Relaxed structures from a DFT study of SiH3(NEt2) adsorbed on Ru(0001), with a full layer of H in fcc hollows

They can include metastable forms and reference structures, such as a clean host or a free molecule. Learned potentials proposed many of the starting structures, and made any amorphous part.

A slab (C4H29NRu64Si), relaxed in r2SCAN+rVV10 with the first 32 atoms held:
99
Lattice="10.788 0 0 -5.394 9.3427 0 0 0 28" pbc="T T F"
Ru 0 1.557 5
Ru 2.697 1.557 5
Ru 5.394 1.557 5
Ru 8.091 1.557 5
Ru -1.349 3.893 5
Ru 1.349 3.893 5
Ru 4.045 3.893 5
Ru 6.743 3.893 5
Ru -2.697 6.229 5
Ru 0 6.229 5
Ru 2.697 6.229 5
Ru 5.394 6.229 5
Ru -4.045 8.564 5
Ru -1.349 8.564 5
Ru 1.349 8.564 5
Ru 4.045 8.564 5
Ru 1.349 0.779 7.126
Ru 4.045 0.779 7.126
Ru 6.743 0.779 7.126
Ru 9.44 0.779 7.126
Ru 0 3.114 7.126
Ru 2.697 3.114 7.126
Ru 5.394 3.114 7.126
Ru 8.091 3.114 7.126
Ru -1.349 5.45 7.126
Ru 1.349 5.45 7.126
Ru 4.045 5.45 7.126
Ru 6.743 5.45 7.126
Ru -2.697 7.786 7.126
Ru 0 7.786 7.126
Ru 2.697 7.786 7.126
Ru 5.394 7.786 7.126
Ru -0.003 1.551 9.244
Ru 2.707 1.551 9.246
Ru 5.391 1.555 9.223
Ru 8.102 1.556 9.221
Ru -1.347 3.893 9.229
Ru 1.351 3.91 9.239
Ru 4.049 3.892 9.232
Ru 6.746 3.886 9.22
Ru -2.691 6.225 9.217
Ru 0.01 6.21 9.231
Ru 2.695 6.21 9.234
Ru 5.394 6.229 9.218
Ru -1.345 8.567 9.222
Ru 1.354 8.563 9.22
Ru 4.05 8.564 9.227
Ru -4.043 8.58 9.268
H 1.351 2.399 10.463
Ru 4.076 0.745 11.322
Ru 9.412 0.744 11.329
Ru 6.747 0.772 11.32
Ru 5.429 3.114 11.312
Ru 8.068 3.108 11.315
Ru 6.745 5.445 11.316
Ru -1.361 5.47 11.323
Ru 1.355 5.498 11.344
Ru 4.069 5.473 11.325
Ru -2.685 7.766 11.321
Ru 0.002 7.775 11.319
Ru 2.704 7.776 11.331
Ru 5.387 7.766 11.329
Ru 1.352 0.739 11.451
Ru -0.04 3.101 11.605
Ru 2.75 3.102 11.609
H 4.2 2.248 12.348
H -2.618 9.264 12.34
H 5.313 9.285 12.341
H 9.287 2.244 12.352
H 6.746 2.327 12.37
H 5.406 4.666 12.367
H 8.089 4.669 12.363
H -0.027 4.776 12.351
H 2.725 4.78 12.352
H -4.025 7.003 12.359
H -1.341 7.001 12.377
H 1.351 7.027 12.381
H 4.045 6.996 12.384
H 0.024 9.324 12.365
H 2.686 9.322 12.373
H -0.323 3.067 13.239
H 3.032 3.081 13.244
Si 1.354 2.781 13.513
H 3.436 0.998 14.189
H 10.069 1.001 14.21
N 1.357 1.153 14.167
H 5.642 7.999 14.306
H 1.333 3.773 14.631
C 2.594 0.676 14.807
H -2.79 8.925 14.774
C 0.121 0.744 14.862
C 5.447 8.606 15.191
H 4.445 8.365 15.55
H -0.003 1.336 15.781
H -4.631 8.319 15.968
C 2.789 1.172 16.235
H 2.799 2.263 16.276
H 3.744 0.81 16.618
H 2.004 0.815 16.903

A slab (C4H29NRu64Si), relaxed in r2SCAN+rVV10 with the first 32 atoms held:
99
Lattice="10.788 0 0 -5.394 9.3427 0 0 0 28" pbc="T T F"
Ru 0 1.557 5
Ru 2.697 1.557 5
Ru 5.394 1.557 5
Ru 8.091 1.557 5
Ru -1.349 3.893 5
Ru 1.349 3.893 5
Ru 4.045 3.893 5
Ru 6.743 3.893 5
Ru -2.697 6.229 5
Ru 0 6.229 5
Ru 2.697 6.229 5
Ru 5.394 6.229 5
Ru -4.045 8.564 5
Ru -1.349 8.564 5
Ru 1.349 8.564 5
Ru 4.045 8.564 5
Ru 1.349 0.779 7.126
Ru 4.045 0.779 7.126
Ru 6.743 0.779 7.126
Ru 9.44 0.779 7.126
Ru 0 3.114 7.126
Ru 2.697 3.114 7.126
Ru 5.394 3.114 7.126
Ru 8.091 3.114 7.126
Ru -1.349 5.45 7.126
Ru 1.349 5.45 7.126
Ru 4.045 5.45 7.126
Ru 6.743 5.45 7.126
Ru -2.697 7.786 7.126
Ru 0 7.786 7.126
Ru 2.697 7.786 7.126
Ru 5.394 7.786 7.126
Ru 0.005 1.555 9.235
Ru 2.7 1.554 9.235
Ru 5.399 1.555 9.231
Ru 8.096 1.555 9.232
Ru -1.344 3.89 9.232
Ru 1.354 3.89 9.232
Ru 4.051 3.89 9.23
Ru 6.748 3.89 9.23
Ru -2.692 6.226 9.231
Ru 0.005 6.226 9.232
Ru 2.702 6.226 9.232
Ru 5.399 6.225 9.23
Ru -4.04 8.562 9.236
Ru -1.343 8.562 9.232
Ru 1.354 8.562 9.232
Ru 4.051 8.562 9.233
Ru 1.356 0.774 11.347
Ru 4.055 0.773 11.334
Ru 6.751 0.775 11.337
Ru 9.447 0.773 11.338
Ru 0.008 3.111 11.338
Ru 2.703 3.112 11.336
Ru 5.403 3.111 11.336
Ru 8.098 3.111 11.337
Ru -1.34 5.445 11.337
Ru 1.356 5.445 11.337
Ru 4.053 5.445 11.337
Ru 6.75 5.444 11.336
Ru -2.689 7.782 11.338
Ru 0.007 7.782 11.336
Ru 2.704 7.782 11.337
Ru 5.4 7.781 11.335
H -1.342 2.338 12.366
H 1.359 2.344 12.366
H 4.06 2.336 12.358
H 6.753 2.329 12.376
H -2.687 4.666 12.375
H 0.009 4.671 12.374
H 2.708 4.667 12.375
H 5.405 4.667 12.376
H -4.032 6.999 12.364
H -1.334 6.999 12.374
H 1.358 7.002 12.372
H 4.048 6.997 12.37
H -2.679 9.335 12.36
H 0.014 9.335 12.374
H 2.7 9.333 12.373
H 5.397 9.327 12.362
H 5.38 7.841 14.345
H 3.605 0.925 14.449
H -2.906 8.197 14.376
H 2.648 2.394 14.454
H 9.75 0.799 14.608
N 1.601 0.655 14.936
H 0.258 2.842 14.865
C 2.82 1.46 14.999
C -3.55 8.579 15.184
Si 0.102 1.436 15.312
C 5.974 7.746 15.257
H 6.233 6.692 15.376
H 5.347 8.033 16.105
H -2.98 8.448 16.115
C 3.302 1.779 16.41
H 4.232 2.351 16.37
H -0.233 1.445 16.768
H 2.563 2.376 16.949
H 3.492 0.873 16.988

A slab (C4H29NRu64Si), relaxed in r2SCAN+rVV10 with the first 32 atoms held:
99
Lattice="10.788 0 0 -5.394 9.3427 0 0 0 28" pbc="T T F"
Ru 0 1.557 5
Ru 2.697 1.557 5
Ru 5.394 1.557 5
Ru 8.091 1.557 5
Ru -1.349 3.893 5
Ru 1.349 3.893 5
Ru 4.045 3.893 5
Ru 6.743 3.893 5
Ru -2.697 6.229 5
Ru 0 6.229 5
Ru 2.697 6.229 5
Ru 5.394 6.229 5
Ru -4.045 8.564 5
Ru -1.349 8.564 5
Ru 1.349 8.564 5
Ru 4.045 8.564 5
Ru 1.349 0.779 7.126
Ru 4.045 0.779 7.126
Ru 6.743 0.779 7.126
Ru 9.44 0.779 7.126
Ru 0 3.114 7.126
Ru 2.697 3.114 7.126
Ru 5.394 3.114 7.126
Ru 8.091 3.114 7.126
Ru -1.349 5.45 7.126
Ru 1.349 5.45 7.126
Ru 4.045 5.45 7.126
Ru 6.743 5.45 7.126
Ru -2.697 7.786 7.126
Ru 0 7.786 7.126
Ru 2.697 7.786 7.126
Ru 5.394 7.786 7.126
Ru 0.005 1.555 9.234
Ru 2.701 1.554 9.235
Ru 5.399 1.555 9.23
Ru 8.096 1.555 9.232
Ru -1.344 3.89 9.232
Ru 1.354 3.89 9.233
Ru 4.051 3.89 9.231
Ru 6.747 3.89 9.232
Ru -2.693 6.226 9.23
Ru 0.005 6.225 9.232
Ru 2.703 6.226 9.231
Ru 5.399 6.225 9.231
Ru -4.041 8.562 9.235
Ru -1.343 8.561 9.232
Ru 1.354 8.562 9.232
Ru 4.051 8.561 9.233
Ru 1.355 0.775 11.344
Ru 4.055 0.776 11.334
Ru 6.749 0.775 11.336
Ru 9.447 0.775 11.336
Ru 0.007 3.11 11.336
Ru 2.705 3.111 11.338
Ru 5.402 3.109 11.337
Ru 8.099 3.11 11.338
Ru -1.341 5.445 11.337
Ru 1.356 5.446 11.338
Ru 4.053 5.445 11.338
Ru 6.75 5.445 11.337
Ru -2.689 7.778 11.334
Ru 0.007 7.782 11.337
Ru 2.705 7.78 11.337
Ru 5.401 7.781 11.34
H -2.684 9.335 12.344
H -1.343 2.331 12.37
H 1.365 2.34 12.358
H 4.055 2.326 12.374
H 6.754 2.329 12.375
H -2.687 4.665 12.375
H 0.01 4.674 12.371
H 2.706 4.668 12.375
H 5.404 4.666 12.374
H -4.033 7.001 12.371
H -1.334 7.001 12.374
H 1.358 7.002 12.374
H 4.053 7.002 12.376
H 0.011 9.334 12.374
H 2.699 9.333 12.367
H 5.397 9.332 12.359
H 9.56 0.709 14.345
H 5.787 8.116 14.381
H 3.484 0.501 14.517
H -2.654 8.256 14.489
H 0.173 2.785 14.633
H 2.591 2.768 14.897
N 1.446 0.471 14.969
C -2.621 9.201 15.046
C -5.027 8.857 15.195
C 9.78 0.147 15.256
Si 1.314 2.156 15.341
H 3.626 8.713 15.359
H 9.682 0.826 16.108
H 5.938 8.295 16.124
H -1.14 8.462 16.435
C -2.116 8.95 16.464
H 1.139 2.45 16.796
H 3.387 0.547 17.01
H -2.795 8.308 17.027

A slab (C4H29NRu64Si), relaxed in r2SCAN+rVV10 with the first 32 atoms held:
99
Lattice="10.788 0 0 -5.394 9.3427 0 0 0 28" pbc="T T F"
Ru 0 1.557 5
Ru 2.697 1.557 5
Ru 5.394 1.557 5
Ru 8.091 1.557 5
Ru -1.349 3.893 5
Ru 1.349 3.893 5
Ru 4.045 3.893 5
Ru 6.743 3.893 5
Ru -2.697 6.229 5
Ru 0 6.229 5
Ru 2.697 6.229 5
Ru 5.394 6.229 5
Ru -4.045 8.564 5
Ru -1.349 8.564 5
Ru 1.349 8.564 5
Ru 4.045 8.564 5
Ru 1.349 0.779 7.126
Ru 4.045 0.779 7.126
Ru 6.743 0.779 7.126
Ru 9.44 0.779 7.126
Ru 0 3.114 7.126
Ru 2.697 3.114 7.126
Ru 5.394 3.114 7.126
Ru 8.091 3.114 7.126
Ru -1.349 5.45 7.126
Ru 1.349 5.45 7.126
Ru 4.045 5.45 7.126
Ru 6.743 5.45 7.126
Ru -2.697 7.786 7.126
Ru 0 7.786 7.126
Ru 2.697 7.786 7.126
Ru 5.394 7.786 7.126
Ru 0.004 1.554 9.235
Ru 2.702 1.555 9.232
Ru 5.399 1.555 9.232
Ru 8.095 1.555 9.235
Ru -1.344 3.89 9.232
Ru 1.354 3.89 9.23
Ru 4.05 3.89 9.23
Ru 6.747 3.89 9.232
Ru -2.693 6.226 9.231
Ru 0.005 6.226 9.231
Ru 2.702 6.226 9.23
Ru 5.398 6.226 9.232
Ru -4.041 8.562 9.232
Ru -1.344 8.562 9.231
Ru 1.353 8.562 9.232
Ru 4.05 8.562 9.235
Ru 1.356 0.774 11.338
Ru 4.054 0.774 11.338
Ru 6.749 0.774 11.338
Ru 9.448 0.774 11.347
Ru 0.006 3.112 11.334
Ru 2.706 3.112 11.337
Ru 5.401 3.111 11.337
Ru 8.098 3.111 11.338
Ru -1.342 5.446 11.337
Ru 1.357 5.445 11.336
Ru 4.052 5.444 11.336
Ru 6.751 5.445 11.338
Ru -2.69 7.782 11.336
Ru 0.007 7.783 11.337
Ru 2.702 7.782 11.334
Ru 5.402 7.781 11.338
H -1.34 2.336 12.364
H 1.365 2.331 12.362
H 4.054 2.329 12.375
H 6.748 2.333 12.369
H -2.686 4.67 12.375
H 0.01 4.677 12.367
H 2.705 4.667 12.378
H 5.404 4.667 12.375
H -4.03 6.999 12.373
H -1.339 7.002 12.372
H 1.348 6.995 12.367
H 4.057 6.995 12.362
H -5.384 9.336 12.361
H -2.682 9.334 12.373
H 0.007 9.334 12.376
H 2.701 9.336 12.363
H 0.944 0.825 14.323
H -0.092 3.133 14.305
H 2.601 7.869 14.3
H 5.122 8.09 14.324
H 7.169 0.714 14.777
H 8.385 2.785 14.779
N 9.784 0.572 15.023
C 0.32 1.179 15.159
C 0.352 2.693 15.199
C 3.199 7.697 15.196
C 4.506 8.463 15.16
H 1.39 3.026 15.252
H 3.414 6.628 15.25
Si 8.32 1.43 15.372
H 0.797 0.787 16.072
H -0.173 3.09 16.071
H 2.594 7.962 16.066
H 5.078 8.237 16.074
H 8.049 1.588 16.835

A slab (C4H29NRu64Si), relaxed in r2SCAN+rVV10 with the first 32 atoms held:
99
Lattice="10.788 0 0 -5.394 9.3427 0 0 0 28" pbc="T T F"
Ru 0 1.557 5
Ru 2.697 1.557 5
Ru 5.394 1.557 5
Ru 8.091 1.557 5
Ru -1.349 3.893 5
Ru 1.349 3.893 5
Ru 4.045 3.893 5
Ru 6.743 3.893 5
Ru -2.697 6.229 5
Ru 0 6.229 5
Ru 2.697 6.229 5
Ru 5.394 6.229 5
Ru -4.045 8.564 5
Ru -1.349 8.564 5
Ru 1.349 8.564 5
Ru 4.045 8.564 5
Ru 1.349 0.779 7.126
Ru 4.045 0.779 7.126
Ru 6.743 0.779 7.126
Ru 9.44 0.779 7.126
Ru 0 3.114 7.126
Ru 2.697 3.114 7.126
Ru 5.394 3.114 7.126
Ru 8.091 3.114 7.126
Ru -1.349 5.45 7.126
Ru 1.349 5.45 7.126
Ru 4.045 5.45 7.126
Ru 6.743 5.45 7.126
Ru -2.697 7.786 7.126
Ru 0 7.786 7.126
Ru 2.697 7.786 7.126
Ru 5.394 7.786 7.126
Ru 2.688 1.559 9.232
Ru 5.399 1.551 9.219
Ru 8.109 1.561 9.24
Ru -1.333 3.875 9.238
Ru 1.335 3.877 9.238
Ru 4.048 3.887 9.224
Ru 6.753 3.885 9.238
Ru -2.69 6.224 9.226
Ru -0.001 6.214 9.235
Ru 2.699 6.233 9.213
Ru 5.395 6.234 9.202
Ru -4.045 8.569 9.231
Ru -1.343 8.562 9.226
Ru 1.355 8.562 9.226
Ru 4.046 8.569 9.241
Ru 0.002 1.571 9.252
Ru 1.383 0.752 11.321
Ru 4.048 0.78 11.323
Ru 6.722 0.777 11.32
Ru 2.735 3.115 11.322
Ru 5.397 3.108 11.32
Ru 8.046 3.099 11.331
Ru -1.357 5.48 11.343
Ru 1.379 5.483 11.311
Ru 4.048 5.45 11.313
Ru 6.719 5.467 11.32
Ru 2.685 7.747 11.328
Ru -2.69 7.776 11.323
Ru 0.001 7.781 11.33
Ru 5.405 7.754 11.315
Ru 9.413 0.783 11.498
Ru 0.021 3.105 11.85
H 2.574 9.252 12.326
H 5.444 9.253 12.309
H 5.389 0.002 12.362
H 1.501 2.291 12.389
H 4.058 2.329 12.374
H 6.721 2.293 12.391
H -1.455 3.791 12.387
H 2.718 4.671 12.36
H 5.398 4.676 12.36
H 7.93 4.737 12.367
H 0.111 4.843 12.38
H -1.348 7.029 12.383
H 1.355 7.005 12.385
H 4.054 7.013 12.371
H 6.747 6.996 12.379
H -2.644 9.31 12.35
H 9.19 0.602 13.148
H 0.336 3.417 13.393
Si -0.906 2.023 13.699
H 1.609 0.63 13.96
H 8.698 2.606 14.379
H 2.352 2.859 14.773
C 1.369 0.943 14.979
N -0.009 1.421 15.028
H 3.389 1.58 15.412
C 2.377 1.99 15.434
H 1.454 0.039 15.592
H 3.325 8.99 15.627
H 4.864 8.346 16.199
C 10.101 1.168 16.301
H 9.315 1.914 16.44
C 4.107 9.111 16.379
H 2.164 2.329 16.451
H 0.036 1.319 17.109
H 3.668 8.931 17.362

A slab (C4H29NRu64Si), relaxed in rev-vdW-DF2 with the first 32 atoms held:
99
Lattice="10.8452 0 0 -5.4226 9.3922 0 0 0 28.1484" pbc="T T F"
Ru 0 1.565 5.027
Ru 2.711 1.565 5.027
Ru 5.423 1.565 5.027
Ru 8.134 1.565 5.027
Ru -1.356 3.914 5.027
Ru 1.356 3.914 5.027
Ru 4.066 3.914 5.027
Ru 6.779 3.914 5.027
Ru -2.711 6.262 5.027
Ru 0 6.262 5.027
Ru 2.711 6.262 5.027
Ru 5.423 6.262 5.027
Ru -4.066 8.609 5.027
Ru -1.356 8.609 5.027
Ru 1.356 8.609 5.027
Ru 4.066 8.609 5.027
Ru 1.356 0.783 7.164
Ru 4.066 0.783 7.164
Ru 6.779 0.783 7.164
Ru 9.49 0.783 7.164
Ru 0 3.131 7.164
Ru 2.711 3.131 7.164
Ru 5.423 3.131 7.164
Ru 8.134 3.131 7.164
Ru -1.356 5.479 7.164
Ru 1.356 5.479 7.164
Ru 4.066 5.479 7.164
Ru 6.779 5.479 7.164
Ru -2.711 7.827 7.164
Ru 0 7.827 7.164
Ru 2.711 7.827 7.164
Ru 5.423 7.827 7.164
Ru -0.005 1.557 9.29
Ru 2.724 1.558 9.292
Ru 5.42 1.563 9.272
Ru 8.145 1.565 9.27
Ru -1.354 3.913 9.28
Ru 1.359 3.931 9.286
Ru 4.071 3.913 9.282
Ru 6.782 3.906 9.27
Ru 0.01 6.243 9.279
Ru 2.71 6.243 9.281
Ru -2.705 6.257 9.267
Ru 5.423 6.261 9.268
Ru -4.064 8.625 9.313
Ru -1.352 8.611 9.271
Ru 1.361 8.607 9.269
Ru 4.071 8.608 9.274
H 1.359 2.419 10.521
Ru 4.095 0.751 11.383
Ru 6.783 0.775 11.379
Ru 9.464 0.751 11.389
Ru 5.455 3.129 11.374
Ru 8.114 3.124 11.377
Ru -1.366 5.497 11.384
Ru 1.362 5.524 11.404
Ru 4.089 5.5 11.385
Ru 6.781 5.474 11.377
Ru -2.701 7.809 11.381
Ru 0.003 7.817 11.378
Ru 2.717 7.818 11.389
Ru 5.418 7.81 11.388
Ru 1.359 0.74 11.499
Ru -0.042 3.117 11.642
Ru 2.767 3.119 11.65
H 4.237 2.249 12.424
H 9.318 2.243 12.429
H 6.781 2.342 12.437
H 5.432 4.689 12.435
H 8.134 4.691 12.432
H -0.023 4.807 12.42
H 2.736 4.81 12.423
H -4.05 7.041 12.429
H -1.35 7.04 12.444
H 4.069 7.036 12.45
H 1.359 7.064 12.449
H -2.637 9.321 12.415
H 5.347 9.341 12.416
H 0.022 9.372 12.433
H 2.701 9.37 12.439
H -0.325 3.07 13.299
H 3.049 3.088 13.306
Si 1.36 2.815 13.579
H 3.452 1.012 14.259
H 10.124 1.033 14.299
N 1.365 1.187 14.269
H 5.663 8.067 14.405
H 1.338 3.835 14.684
C 2.609 0.713 14.903
H -2.813 9.002 14.897
C 0.124 0.777 14.961
C 5.474 8.684 15.296
H 4.465 8.448 15.662
H -0.009 1.375 15.885
H -4.654 8.394 16.077
C 2.836 1.242 16.319
H 2.872 2.341 16.335
H 3.796 0.865 16.701
H 2.048 0.917 17.014

A slab (C4H29NRu64Si), relaxed in vdW-DF2 with the first 32 atoms held:
99
Lattice="11.1785 0 0 -5.5893 9.6809 0 0 0 29.0136" pbc="T T F"
Ru 0 1.613 5.181
Ru 2.795 1.613 5.181
Ru 5.589 1.613 5.181
Ru 8.384 1.613 5.181
Ru -1.398 4.034 5.181
Ru 1.398 4.034 5.181
Ru 4.191 4.034 5.181
Ru 6.987 4.034 5.181
Ru -2.795 6.455 5.181
Ru 0 6.455 5.181
Ru 2.795 6.455 5.181
Ru 5.589 6.455 5.181
Ru -4.191 8.874 5.181
Ru -1.398 8.874 5.181
Ru 1.398 8.874 5.181
Ru 4.191 8.874 5.181
Ru 1.398 0.807 7.384
Ru 4.191 0.807 7.384
Ru 6.987 0.807 7.384
Ru 9.782 0.807 7.384
Ru 0 3.227 7.384
Ru 2.795 3.227 7.384
Ru 5.589 3.227 7.384
Ru 8.384 3.227 7.384
Ru -1.398 5.647 7.384
Ru 1.398 5.647 7.384
Ru 4.191 5.647 7.384
Ru 6.987 5.647 7.384
Ru -2.795 8.068 7.384
Ru 0 8.068 7.384
Ru 2.795 8.068 7.384
Ru 5.589 8.068 7.384
Ru -2.787 6.449 9.549
Ru -0.002 1.61 9.568
Ru 2.806 1.614 9.57
Ru 5.587 1.61 9.558
Ru 8.394 1.611 9.555
Ru -1.391 4.029 9.572
Ru 1.401 4.047 9.569
Ru 4.192 4.029 9.57
Ru 6.99 4.025 9.555
Ru 0.011 6.435 9.565
Ru 2.794 6.433 9.567
Ru 5.589 6.453 9.552
Ru -4.189 8.888 9.592
Ru -1.393 8.876 9.556
Ru 1.403 8.873 9.556
Ru 4.195 8.873 9.56
H 1.414 2.605 10.952
Ru 4.214 0.765 11.727
Ru 6.992 0.8 11.734
Ru 9.759 0.768 11.733
Ru 5.631 3.228 11.72
Ru 8.354 3.221 11.723
Ru 6.989 5.643 11.726
Ru -1.414 5.67 11.733
Ru 1.402 5.707 11.745
Ru 4.219 5.67 11.735
Ru -2.784 8.048 11.735
Ru -0.001 8.056 11.731
Ru 2.804 8.056 11.742
Ru 5.583 8.05 11.741
Ru 1.401 0.761 11.788
Ru -0.029 3.194 12.05
Ru 2.841 3.202 12.114
H 4.342 2.337 12.737
H 9.632 2.345 12.735
H -0.035 4.933 12.73
H 2.82 4.945 12.744
H 5.543 9.647 12.75
H 6.987 2.402 12.774
H 5.601 4.838 12.763
H 8.381 4.839 12.758
H -4.183 7.257 12.759
H -1.395 7.261 12.781
H 1.4 7.29 12.783
H 4.195 7.261 12.786
H -2.752 9.626 12.753
H 0.021 9.665 12.762
H 2.786 9.659 12.77
H -0.209 3.09 13.758
H 3.083 3.152 13.792
Si 1.414 2.947 14.121
H 3.516 1.176 14.873
N 1.427 1.392 14.942
H 5.85 8.555 14.95
H -0.666 1.253 15
H 1.381 4.082 15.088
C 2.696 0.887 15.534
H -2.912 9.474 15.528
C 0.176 0.95 15.628
C 5.674 9.113 15.871
H 4.671 8.871 16.23
H 0.058 1.477 16.586
H -4.791 8.772 16.623
C 2.986 1.403 16.96
H 3.047 2.494 16.978
H 3.941 1.003 17.308
H 2.215 1.093 17.668
